Relaxed structures from a DFT study of gaseous Si(OSiH3); name: (siloxo)silicon

They can include metastable forms and fragments. An ion may have rearranged or come apart. Learned potentials proposed many of the starting structures.

The neutral form of Si(OSiH3) (3 H, 1 O and 2 Si atoms, doublet), relaxed in ωB97X-D3(BJ):
6
pbc="F F F"
Si -2.059 0.385 -1.463
Si 0.439 -0.068 0.325
O -0.686 -0.291 -0.868
H 0.088 1.126 1.13
H 1.764 0.12 -0.307
H 0.455 -1.272 1.184

The cation of Si(OSiH3) (3 H, 1 O and 2 Si atoms, charge +1, singlet), relaxed in ωB97X-D3(BJ):
6
pbc="F F F"
Si -1.971 0.063 -1.731
Si 0.5 -0.016 0.439
O -0.816 0.027 -0.714
H 0.211 1.107 1.34
H 1.698 0.162 -0.392
H 0.378 -1.342 1.058

The anion of Si(OSiH3) (3 H, 1 O and 2 Si atoms, charge -1, triplet), relaxed in ωB97X-D3(BJ):
6
pbc="F F F"
Si -1.777 0.561 -1.713
Si 0.339 -0.099 0.323
O -0.967 -0.476 -0.54
H 0.147 1.069 1.235
H 1.547 0.202 -0.504
H 0.71 -1.257 1.199
